Relaxed structures from a DFT study of AlMe2Cl adsorbed on α-cristobalite SiO2(101) with 4.9 Cl per nm²

They can include metastable forms and reference structures, such as a clean host or a free molecule. Learned potentials proposed many of the starting structures, and made any amorphous part.

A slab (AlC2Cl9H14O56Si32), relaxed in r2SCAN+rVV10 with the first 40 atoms held:
114
Lattice="12.8567 0 0 -2.0524 12.6918 0 0 0 30" pbc="T T F"
H 7.08 2.814 5
H 3.353 5.987 5
H -0.375 9.16 5
H 8.755 12.333 5
H 1.73 0.184 5.474
H 10.859 3.357 5.474
H 7.132 6.53 5.474
H 3.405 9.703 5.474
O 5.86 1.102 6.332
O 2.133 4.275 6.332
O 11.262 7.448 6.332
O 7.535 10.621 6.332
Si 6.589 2.542 6.355
Si 2.862 5.715 6.355
Si -0.866 8.888 6.355
Si 8.264 12.061 6.355
Si 2.254 0.294 6.843
O 9.267 0.518 6.773
Si 11.383 3.467 6.843
O 5.539 3.691 6.773
Si 7.656 6.64 6.843
O 1.812 6.864 6.773
Si 3.929 9.813 6.843
O 10.941 10.037 6.773
O 0 2.816 6.898
O 9.129 5.989 6.898
O 5.402 9.162 6.898
O 1.675 12.335 6.898
Si 5.232 0.017 7.345
O 2.383 1.84 7.29
Si 1.505 3.19 7.345
O 11.512 5.013 7.29
Si 10.634 6.363 7.345
O 7.785 8.186 7.29
Si 6.907 9.536 7.345
O 4.058 11.358 7.29
O 7.806 2.577 7.414
O 4.078 5.75 7.414
O 0.351 8.923 7.414
O 9.48 12.096 7.414
Si 9.104 1.72 7.844
Si 5.377 4.89 7.846
Si 1.648 8.064 7.841
Si 10.778 11.237 7.842
O 10.409 2.672 7.866
O 6.678 5.849 7.864
O 2.952 9.02 7.865
O -0.775 12.192 7.866
O 5.26 0.643 8.838
O 1.534 3.821 8.832
O 10.665 7.006 8.831
O 6.947 10.16 8.835
O 8.903 1.127 9.332
O 5.192 4.278 9.326
O 1.445 7.458 9.319
O 10.578 10.63 9.321
Si 4.755 0.378 10.347
Si 1.045 3.552 10.346
O 9.451 5.257 10.312
Si 10.164 6.707 10.337
Si 6.445 9.879 10.339
O 0.333 2.104 10.381
O 5.706 8.448 10.374
O 1.973 11.631 10.379
O 11.05 0.623 10.789
Si 9.575 1.276 10.796
O 3.726 1.53 10.797
O 7.321 3.788 10.827
Si 5.843 4.435 10.8
O -0.008 4.692 10.785
O 3.58 6.949 10.789
Si 2.107 7.611 10.784
O 9.112 7.843 10.804
O -0.144 10.12 10.8
Si -1.619 10.778 10.788
O 5.389 11.029 10.759
O 9.703 2.82 11.239
O 5.985 5.994 11.195
O 2.261 9.167 11.191
O -1.472 12.331 11.203
Si 12.537 0.969 11.319
Si 8.813 4.163 11.317
Si 5.065 7.305 11.311
Si 1.341 10.483 11.315
O 6.014 0.421 11.364
O 2.297 3.629 11.357
O 11.408 6.767 11.365
O 7.686 9.946 11.366
O 8.64 0.458 11.83
Si 3.565 2.757 11.846
O 4.882 3.68 11.842
Si -0.161 5.915 11.833
O 1.152 6.85 11.831
Si 8.967 9.08 11.838
O 10.287 10.003 11.829
Si 5.255 12.266 11.781
Cl 12.463 1.588 13.239
Cl 8.835 4.931 13.18
Cl 4.994 7.917 13.238
Cl 1.29 11.101 13.241
Cl 3.24 2.082 13.711
Cl -0.407 5.243 13.716
Cl 8.686 8.456 13.732
Cl 4.984 11.448 13.654
Cl 6.893 2.235 14.19
H 9.933 0.364 14.476
Al 7.575 0.62 15.418
C 9.498 0.362 15.479
H 9.992 1.164 16.036
H 7.72 12.111 15.959
H 3.228 12.654 16.338
C 4.248 12.662 16.731
H 4.482 11.651 17.074
H 6.293 0.611 17.618

A slab (AlC2Cl9H14O56Si32), relaxed in r2SCAN+rVV10 with the first 40 atoms held:
114
Lattice="12.8567 0 0 -2.0524 12.6918 0 0 0 30" pbc="T T F"
H 7.08 2.814 5
H 3.353 5.987 5
H -0.375 9.16 5
H 8.755 12.333 5
H 1.73 0.184 5.474
H 10.859 3.357 5.474
H 7.132 6.53 5.474
H 3.405 9.703 5.474
O 5.86 1.102 6.332
O 2.133 4.275 6.332
O 11.262 7.448 6.332
O 7.535 10.621 6.332
Si 6.589 2.542 6.355
Si 2.862 5.715 6.355
Si -0.866 8.888 6.355
Si 8.264 12.061 6.355
Si 2.254 0.294 6.843
O 9.267 0.518 6.773
Si 11.383 3.467 6.843
O 5.539 3.691 6.773
Si 7.656 6.64 6.843
O 1.812 6.864 6.773
Si 3.929 9.813 6.843
O 10.941 10.037 6.773
O 0 2.816 6.898
O 9.129 5.989 6.898
O 5.402 9.162 6.898
O 1.675 12.335 6.898
Si 5.232 0.017 7.345
O 2.383 1.84 7.29
Si 1.505 3.19 7.345
O 11.512 5.013 7.29
Si 10.634 6.363 7.345
O 7.785 8.186 7.29
Si 6.907 9.536 7.345
O 4.058 11.358 7.29
O 7.806 2.577 7.414
O 4.078 5.75 7.414
O 0.351 8.923 7.414
O 9.48 12.096 7.414
Si 9.104 1.72 7.844
Si 5.377 4.89 7.846
Si 1.648 8.064 7.841
Si 10.778 11.237 7.842
O 10.409 2.672 7.866
O 6.678 5.849 7.864
O 2.953 9.02 7.865
O -0.775 12.192 7.866
O 5.26 0.643 8.838
O 1.535 3.821 8.832
O 10.664 7.005 8.831
O 6.946 10.16 8.835
O 8.904 1.128 9.332
O 5.192 4.279 9.326
O 1.445 7.458 9.319
O 10.578 10.63 9.321
Si 4.754 0.381 10.347
Si 1.044 3.554 10.345
O 9.449 5.26 10.317
Si 10.163 6.709 10.338
Si 6.444 9.882 10.339
O 0.328 2.107 10.378
O 5.704 8.451 10.377
O 1.972 11.634 10.38
O 11.049 0.623 10.793
Si 9.574 1.278 10.797
O 3.725 1.533 10.795
O 7.32 3.788 10.829
Si 5.843 4.436 10.8
O -0.008 4.696 10.783
O 3.58 6.95 10.791
Si 2.107 7.612 10.785
O 9.113 7.847 10.803
O -0.144 10.12 10.8
Si -1.619 10.78 10.788
O 5.389 11.032 10.759
O 9.703 2.821 11.24
O 5.986 5.996 11.193
O 2.261 9.169 11.19
O -1.471 12.334 11.2
Si 12.537 0.971 11.318
Si 8.812 4.164 11.32
Si 5.065 7.306 11.312
Si 1.341 10.484 11.315
O 6.012 0.424 11.365
O 2.294 3.629 11.359
O 11.408 6.77 11.366
O 7.685 9.948 11.366
O 8.638 0.462 11.831
Si 3.564 2.758 11.845
O 4.879 3.684 11.842
Si -0.161 5.918 11.833
O 1.151 6.853 11.832
Si 8.967 9.083 11.838
O 10.286 10.007 11.829
Si 5.253 12.269 11.782
Cl 12.471 1.59 13.239
Cl 8.834 4.929 13.184
Cl 4.995 7.916 13.24
Cl 1.289 11.1 13.242
Cl 3.241 2.08 13.71
Cl -0.407 5.243 13.714
Cl 8.687 8.457 13.731
Cl 4.982 11.455 13.656
Cl 6.874 2.246 14.191
H 9.926 0.417 14.441
C 9.506 0.398 15.45
Al 7.58 0.639 15.415
H 7.745 12.144 15.914
H 9.998 1.199 16.01
H 3.245 12.663 16.353
C 4.268 12.673 16.738
H 4.509 11.661 17.076
H 6.318 0.619 17.627

A slab (AlC2Cl9H14O56Si32), relaxed in r2SCAN+rVV10 with the first 40 atoms held:
114
Lattice="12.8567 0 0 -2.0524 12.6918 0 0 0 30" pbc="T T F"
H 7.08 2.814 5
H 3.353 5.987 5
H -0.375 9.16 5
H 8.755 12.333 5
H 1.73 0.184 5.474
H 10.859 3.357 5.474
H 7.132 6.53 5.474
H 3.405 9.703 5.474
O 5.86 1.102 6.332
O 2.133 4.275 6.332
O 11.262 7.448 6.332
O 7.535 10.621 6.332
Si 6.589 2.542 6.355
Si 2.862 5.715 6.355
Si -0.866 8.888 6.355
Si 8.264 12.061 6.355
Si 2.254 0.294 6.843
O 9.267 0.518 6.773
Si 11.383 3.467 6.843
O 5.539 3.691 6.773
Si 7.656 6.64 6.843
O 1.812 6.864 6.773
Si 3.929 9.813 6.843
O 10.941 10.037 6.773
O 0 2.816 6.898
O 9.129 5.989 6.898
O 5.402 9.162 6.898
O 1.675 12.335 6.898
Si 5.232 0.017 7.345
O 2.383 1.84 7.29
Si 1.505 3.19 7.345
O 11.512 5.013 7.29
Si 10.634 6.363 7.345
O 7.785 8.186 7.29
Si 6.907 9.536 7.345
O 4.058 11.358 7.29
O 7.806 2.577 7.414
O 4.078 5.75 7.414
O 0.351 8.923 7.414
O 9.48 12.096 7.414
Si 9.103 1.718 7.841
Si 5.376 4.891 7.846
Si 1.65 8.065 7.844
Si 10.777 11.238 7.841
O 10.407 2.674 7.866
O 6.681 5.845 7.865
O 2.952 9.021 7.866
O -0.775 12.193 7.866
O 5.271 0.646 8.831
O 1.54 3.812 8.839
O 10.662 6.988 8.837
O 6.94 10.177 8.831
O 8.899 1.108 9.319
O 5.171 4.3 9.331
O 1.463 7.461 9.329
O 10.572 10.63 9.319
Si 4.759 0.383 10.338
Si 1.043 3.536 10.347
Si 10.145 6.718 10.34
O 5.722 8.436 10.317
Si 6.433 9.886 10.337
O 0.289 2.111 10.373
O 9.427 5.276 10.372
O 1.969 11.638 10.365
O 11.031 0.602 10.799
Si 9.555 1.258 10.787
O 3.718 1.541 10.752
O 7.298 3.784 10.806
Si 5.821 4.444 10.806
O -0.003 4.698 10.774
O 3.589 6.973 10.836
Si 2.12 7.63 10.798
O 9.108 7.868 10.783
O -0.149 10.125 10.79
Si -1.623 10.784 10.784
O 5.382 11.023 10.797
O 9.699 2.815 11.196
O 5.972 5.994 11.232
O 2.252 9.184 11.205
O -1.476 12.339 11.194
Si 12.516 0.965 11.314
Si 8.786 4.135 11.315
Si 5.088 7.338 11.32
Si 1.333 10.502 11.312
O 6.006 0.432 11.361
O 2.271 3.59 11.385
O 11.394 6.777 11.368
O 7.677 9.947 11.368
O 8.605 0.486 11.829
Si 3.562 2.732 11.843
O 4.878 3.658 11.843
Si -0.159 5.938 11.784
O 1.139 6.871 11.834
Si 8.962 9.093 11.833
O 10.281 10.016 11.829
Si 5.23 12.258 11.834
Cl 12.456 1.588 13.238
Cl 8.746 4.762 13.238
Cl 5.114 8.097 13.187
Cl 1.259 11.129 13.228
Cl 3.308 1.947 13.676
Cl -0.47 5.219 13.687
Cl 8.724 8.414 13.715
Cl 4.953 11.62 13.724
Cl 3.144 5.421 14.256
H 1.188 8.328 14.304
C 1.033 7.924 15.307
Al 1.425 6.024 15.372
H 0.007 8.155 15.606
H 1.697 8.485 15.973
H 0.857 3.733 16.357
C 0.809 4.765 16.715
H -0.218 4.963 17.031
H 1.434 4.815 17.612

A slab (AlC2Cl9H14O56Si32), relaxed in r2SCAN+rVV10 with the first 40 atoms held:
114
Lattice="12.8567 0 0 -2.0524 12.6918 0 0 0 30" pbc="T T F"
H 7.08 2.814 5
H 3.353 5.987 5
H -0.375 9.16 5
H 8.755 12.333 5
H 1.73 0.184 5.474
H 10.859 3.357 5.474
H 7.132 6.53 5.474
H 3.405 9.703 5.474
O 5.86 1.102 6.332
O 2.133 4.275 6.332
O 11.262 7.448 6.332
O 7.535 10.621 6.332
Si 6.589 2.542 6.355
Si 2.862 5.715 6.355
Si -0.866 8.888 6.355
Si 8.264 12.061 6.355
Si 2.254 0.294 6.843
O 9.267 0.518 6.773
Si 11.383 3.467 6.843
O 5.539 3.691 6.773
Si 7.656 6.64 6.843
O 1.812 6.864 6.773
Si 3.929 9.813 6.843
O 10.941 10.037 6.773
O 0 2.816 6.898
O 9.129 5.989 6.898
O 5.402 9.162 6.898
O 1.675 12.335 6.898
Si 5.232 0.017 7.345
O 2.383 1.84 7.29
Si 1.505 3.19 7.345
O 11.512 5.013 7.29
Si 10.634 6.363 7.345
O 7.785 8.186 7.29
Si 6.907 9.536 7.345
O 4.058 11.358 7.29
O 7.806 2.577 7.414
O 4.078 5.75 7.414
O 0.351 8.923 7.414
O 9.48 12.096 7.414
Si 9.105 1.718 7.844
Si 5.375 4.892 7.841
Si 1.648 8.064 7.841
Si 10.778 11.237 7.846
O 10.407 2.675 7.866
O 6.679 5.847 7.866
O 2.952 9.02 7.866
O -0.773 12.191 7.864
O 5.261 0.641 8.838
O 1.538 3.832 8.831
O 10.672 6.99 8.832
O 6.942 10.158 8.839
O 8.918 1.114 9.329
O 5.17 4.284 9.319
O 1.445 7.455 9.319
O 10.574 10.647 9.332
Si 4.744 0.371 10.341
O 0.321 2.088 10.314
Si 1.031 3.54 10.336
Si 10.161 6.73 10.338
Si 6.446 9.882 10.348
O 9.421 5.294 10.37
O 5.691 8.457 10.374
O 1.973 11.621 10.373
O 9.121 7.888 10.749
O 11.044 0.628 10.836
Si 9.576 1.285 10.798
O 3.708 1.521 10.784
O 7.306 3.778 10.79
Si 5.832 4.438 10.784
O -0.021 4.675 10.798
O 3.576 6.947 10.799
Si 2.101 7.603 10.787
O -0.156 10.13 10.807
Si -1.634 10.789 10.807
O 5.402 11.044 10.777
O 9.709 2.839 11.202
O 5.979 5.993 11.194
O 2.245 9.159 11.197
O -1.483 12.34 11.234
Si 12.543 0.992 11.32
Si 8.787 4.155 11.314
Si 5.062 7.31 11.314
Si 1.332 10.481 11.316
O 5.993 0.429 11.37
O 2.275 3.6 11.367
O 11.409 6.778 11.36
O 7.674 9.935 11.386
O 8.594 0.528 11.835
Si 3.56 2.747 11.833
O 4.879 3.671 11.829
Si -0.172 5.911 11.834
O 1.151 6.83 11.829
Si 8.965 9.076 11.843
O 10.282 10.001 11.844
Si 5.245 12.285 11.786
Cl -0.285 1.759 13.183
Cl 8.71 4.769 13.234
Cl 5.002 7.932 13.239
Cl 1.293 11.107 13.239
Cl 3.321 2.07 13.715
Cl -0.452 5.275 13.724
Cl 8.711 8.284 13.673
Cl 4.94 11.57 13.691
Cl 8.576 11.757 14.206
H 8.654 1.962 14.348
C 8.527 1.538 15.347
Al 6.874 12.331 15.363
H 7.508 1.758 15.677
H 9.205 2.088 16.007
H 6.352 10.014 16.305
C 6.299 11.035 16.69
H 5.278 11.213 17.037
H 6.946 11.072 17.572

A slab (AlC2Cl9H14O56Si32), relaxed in r2SCAN+rVV10 with the first 40 atoms held:
114
Lattice="12.8567 0 0 -2.0524 12.6918 0 0 0 30" pbc="T T F"
H 7.08 2.814 5
H 3.353 5.987 5
H -0.375 9.16 5
H 8.755 12.333 5
H 1.73 0.184 5.474
H 10.859 3.357 5.474
H 7.132 6.53 5.474
H 3.405 9.703 5.474
O 5.86 1.102 6.332
O 2.133 4.275 6.332
O 11.262 7.448 6.332
O 7.535 10.621 6.332
Si 6.589 2.542 6.355
Si 2.862 5.715 6.355
Si -0.866 8.888 6.355
Si 8.264 12.061 6.355
Si 2.254 0.294 6.843
O 9.267 0.518 6.773
Si 11.383 3.467 6.843
O 5.539 3.691 6.773
Si 7.656 6.64 6.843
O 1.812 6.864 6.773
Si 3.929 9.813 6.843
O 10.941 10.037 6.773
O 0 2.816 6.898
O 9.129 5.989 6.898
O 5.402 9.162 6.898
O 1.675 12.335 6.898
Si 5.232 0.017 7.345
O 2.383 1.84 7.29
Si 1.505 3.19 7.345
O 11.512 5.013 7.29
Si 10.634 6.363 7.345
O 7.785 8.186 7.29
Si 6.907 9.536 7.345
O 4.058 11.358 7.29
O 7.806 2.577 7.414
O 4.078 5.75 7.414
O 0.351 8.923 7.414
O 9.48 12.096 7.414
Si 9.104 1.718 7.843
Si 5.376 4.892 7.841
Si 1.649 8.065 7.842
Si 10.778 11.237 7.842
O 10.408 2.674 7.866
O 6.679 5.847 7.866
O 2.953 9.02 7.865
O -0.775 12.193 7.865
O 5.266 0.643 8.836
O 1.536 3.817 8.836
O 10.669 6.998 8.832
O 6.945 10.165 8.835
O 8.905 1.119 9.326
O 5.178 4.286 9.323
O 1.451 7.457 9.322
O 10.578 10.629 9.32
Si 10.169 6.729 10.342
Si 6.451 9.901 10.347
Si 4.774 0.386 10.351
O 0.325 2.116 10.397
Si 1.048 3.558 10.351
O 9.456 5.279 10.359
O 5.703 8.468 10.37
O 1.989 11.641 10.396
O 11.05 0.617 10.788
Si 9.574 1.272 10.79
O 3.737 1.542 10.785
O 7.321 3.789 10.792
Si 5.846 4.445 10.785
O 0.003 4.707 10.787
O 3.585 6.954 10.802
Si 2.111 7.618 10.788
O 9.117 7.859 10.796
O -0.136 10.128 10.786
Si -1.616 10.781 10.786
O 5.404 11.053 10.779
O 9.716 2.825 11.208
O 5.994 6.004 11.186
O 2.265 9.173 11.192
O -1.464 12.338 11.191
Si 12.535 0.966 11.32
Si 8.809 4.151 11.306
Si 5.074 7.319 11.3
Si 1.344 10.49 11.318
O 6.028 0.45 11.367
O 2.303 3.63 11.364
O 11.418 6.79 11.367
O 7.686 9.948 11.379
O 8.629 0.5 11.84
Si 3.58 2.763 11.835
O 4.9 3.687 11.843
Si -0.157 5.929 11.835
O 1.16 6.857 11.84
O 10.296 10.013 11.833
Si 5.255 12.273 11.828
Si 8.972 9.079 11.867
Cl 12.459 1.568 13.249
Cl 8.748 4.805 13.223
Cl 5.03 7.931 13.235
Cl 1.267 11.088 13.248
C 8.755 8.5 13.598
Cl 3.302 2.082 13.71
Cl -0.436 5.26 13.714
H 7.902 7.826 13.69
Cl 4.98 11.588 13.707
H 9.67 7.987 13.912
H 8.597 9.395 14.208
H 6.345 7.353 16.065
H 6.421 9.124 16.069
Cl 9.744 6.307 16.42
Al 8.723 8.138 16.485
C 6.801 8.219 16.548
Cl 9.902 9.836 16.838
H 6.455 8.234 17.585

A slab (AlC2Cl9H14O56Si32), relaxed in r2SCAN+rVV10 with the first 40 atoms held:
114
Lattice="12.8567 0 0 -2.0524 12.6918 0 0 0 30" pbc="T T F"
H 7.08 2.814 5
H 3.353 5.987 5
H -0.375 9.16 5
H 8.755 12.333 5
H 1.73 0.184 5.474
H 10.859 3.357 5.474
H 7.132 6.53 5.474
H 3.405 9.703 5.474
O 5.86 1.102 6.332
O 2.133 4.275 6.332
O 11.262 7.448 6.332
O 7.535 10.621 6.332
Si 6.589 2.542 6.355
Si 2.862 5.715 6.355
Si -0.866 8.888 6.355
Si 8.264 12.061 6.355
Si 2.254 0.294 6.843
O 9.267 0.518 6.773
Si 11.383 3.467 6.843
O 5.539 3.691 6.773
Si 7.656 6.64 6.843
O 1.812 6.864 6.773
Si 3.929 9.813 6.843
O 10.941 10.037 6.773
O 0 2.816 6.898
O 9.129 5.989 6.898
O 5.402 9.162 6.898
O 1.675 12.335 6.898
Si 5.232 0.017 7.345
O 2.383 1.84 7.29
Si 1.505 3.19 7.345
O 11.512 5.013 7.29
Si 10.634 6.363 7.345
O 7.785 8.186 7.29
Si 6.907 9.536 7.345
O 4.058 11.358 7.29
O 7.806 2.577 7.414
O 4.078 5.75 7.414
O 0.351 8.923 7.414
O 9.48 12.096 7.414
Si 9.105 1.718 7.845
Si 5.376 4.892 7.84
Si 1.648 8.064 7.841
Si 10.778 11.238 7.848
O 10.406 2.676 7.866
O 6.679 5.847 7.866
O 2.952 9.02 7.866
O -0.772 12.189 7.863
O 5.261 0.643 8.837
O 1.54 3.823 8.834
O 10.672 6.991 8.832
O 6.941 10.159 8.838
O 8.916 1.119 9.332
O 5.173 4.285 9.319
O 1.446 7.456 9.319
O 10.573 10.648 9.332
Si 4.729 0.384 10.335
Si 1.015 3.543 10.336
Si 10.154 6.74 10.338
Si 6.438 9.89 10.345
O 0.283 2.113 10.354
O 9.411 5.305 10.37
O 5.675 8.47 10.374
O 1.948 11.64 10.374
O 9.118 7.905 10.744
Si 9.581 1.285 10.799
O 3.704 1.548 10.766
O 7.3 3.784 10.805
Si 5.829 4.451 10.785
O -0.017 4.709 10.773
O 3.569 6.955 10.813
Si 2.096 7.619 10.789
O -0.17 10.132 10.818
Si -1.641 10.815 10.809
O 5.395 11.06 10.763
O 11.036 0.619 10.86
O 9.706 2.844 11.207
O 5.978 6.007 11.187
O 2.243 9.179 11.184
O -1.478 12.359 11.23
Si 8.785 4.161 11.314
Si 5.057 7.321 11.319
Si 1.318 10.491 11.315
O 5.974 0.438 11.37
Si 12.531 1.013 11.399
O 2.255 3.61 11.38
O 11.394 6.788 11.371
O 7.659 9.943 11.391
O 8.578 0.546 11.84
Si 3.553 2.765 11.822
O 4.867 3.694 11.83
Si -0.175 5.929 11.823
O 1.138 6.862 11.835
Si 8.96 9.092 11.839
O 10.264 10.033 11.846
Si 5.234 12.3 11.769
C 12.529 1.656 13.113
Cl 8.725 4.784 13.235
Cl 5.011 7.939 13.244
Cl 1.296 11.106 13.243
H 0.565 2.247 13.32
H 11.66 2.297 13.279
Cl 3.327 2.064 13.703
Cl -0.438 5.245 13.703
Cl 8.714 8.307 13.673
Cl 4.914 11.56 13.676
H 12.484 0.841 13.834
H 8.42 2.034 14.298
Cl 8.434 11.771 14.316
C 8.305 1.612 15.299
Al 6.683 12.426 15.314
H 7.28 1.798 15.628
H 8.968 2.174 15.963
Cl 6.041 11.153 16.862
